Relaxed structures: I41/amd NbBO4(110) on P21/c Pb2O3(10-1)

2 cells of NbBO4(110) on 1 of Pb2O3(10-1), with [001] along [010]; the film is strained by +3.2% and −3.4% in the plane and +0.4% along its normal. The learned potential PET-MAD placed the film on the substrate, for up to three pairs of terminations. DFT then relaxed up to 6 Å on each side of the interface, with the rest of the substrate held and the rest of the film rigid, and the same atoms of each slab alone.

The strained slab of I41/amd NbBO4(110) alone (16 B, 16 Nb and 64 O atoms), relaxed in r2SCAN+rVV10:
96
Lattice="5.6587 0 0 0 8.4903 0 0 0 30.72" pbc="T T F"
O 2.141 5.931 6.614
O 4.57 1.282 6.886
O 2.171 2.325 6.981
O 5.376 6.637 6.953
B 1.031 6.409 7.333
B 3.354 1.701 7.68
Nb 0.545 1.733 7.873
Nb 3.69 5.985 7.868
O 2.393 0.697 8.402
O 5.042 4.764 8.353
O 1.499 6.715 8.616
O 4.151 2.386 8.722
O 0.122 0.347 9.214
O 2.835 4.619 9.177
O 3.894 7.271 9.236
O 0.917 3.01 9.258
Nb 4.629 3.786 9.989
B 1.869 3.884 10.005
Nb 1.928 8.056 9.995
B 4.796 8.11 10.044
O 0.874 4.647 10.741
O 3.762 0.37 10.754
O 2.827 3.12 10.846
O 0.076 7.363 10.846
O 1.475 0.948 11.398
O 5.151 2.464 11.425
O 4.279 5.202 11.4
O 2.345 6.719 11.405
B 0.475 1.702 12.203
Nb 3.305 1.702 12.203
Nb 0.475 5.947 12.203
B 3.305 5.947 12.203
O 5.154 0.935 12.998
O 1.455 2.475 12.993
O 2.324 5.18 12.998
O 4.285 6.72 12.993
O 2.871 0.351 13.62
O 3.739 3.056 13.615
O 0.042 4.597 13.62
O 0.909 7.301 13.615
Nb 1.891 3.825 14.412
B 4.719 3.824 14.411
B 1.89 8.069 14.411
Nb 4.721 8.07 14.412
O 0.905 0.326 15.211
O 0.046 3.073 15.206
O 3.734 4.571 15.211
O 2.876 7.318 15.206
O 4.29 0.951 15.818
O 2.319 2.447 15.813
O 1.461 5.196 15.818
O 5.149 6.692 15.813
Nb 0.475 1.702 16.616
B 3.305 1.702 16.615
B 0.475 5.947 16.615
Nb 3.305 5.947 16.616
O 2.324 0.935 17.41
O 4.285 2.475 17.405
O 5.154 5.18 17.41
O 1.455 6.72 17.405
O 0.042 0.351 18.032
O 0.909 3.056 18.028
O 2.871 4.597 18.032
O 3.739 7.301 18.028
B 1.89 3.824 18.823
Nb 4.721 3.825 18.824
Nb 1.891 8.07 18.824
B 4.719 8.069 18.823
O 3.739 0.344 19.609
O 2.872 3.058 19.608
O 0.91 4.589 19.609
O 0.042 7.303 19.608
O 1.449 0.939 20.23
O 5.16 2.466 20.231
O 4.279 5.184 20.23
O 2.331 6.711 20.231
B 0.476 1.702 21.004
Nb 3.305 1.702 21.028
Nb 0.476 5.947 21.028
B 3.306 5.947 21.004
O 5.161 0.906 21.798
O 1.454 2.499 21.797
O 2.331 5.151 21.798
O 4.283 6.744 21.797
O 2.797 0.446 22.479
O 3.812 2.948 22.49
O 5.627 4.691 22.479
O 0.982 7.194 22.49
Nb 1.898 3.824 23.176
Nb 4.728 8.069 23.176
B 4.726 3.826 23.372
B 1.896 8.072 23.372
O 0.7 0.113 24.119
O 0.264 3.305 24.125
O 3.529 4.358 24.119
O 3.093 7.55 24.125
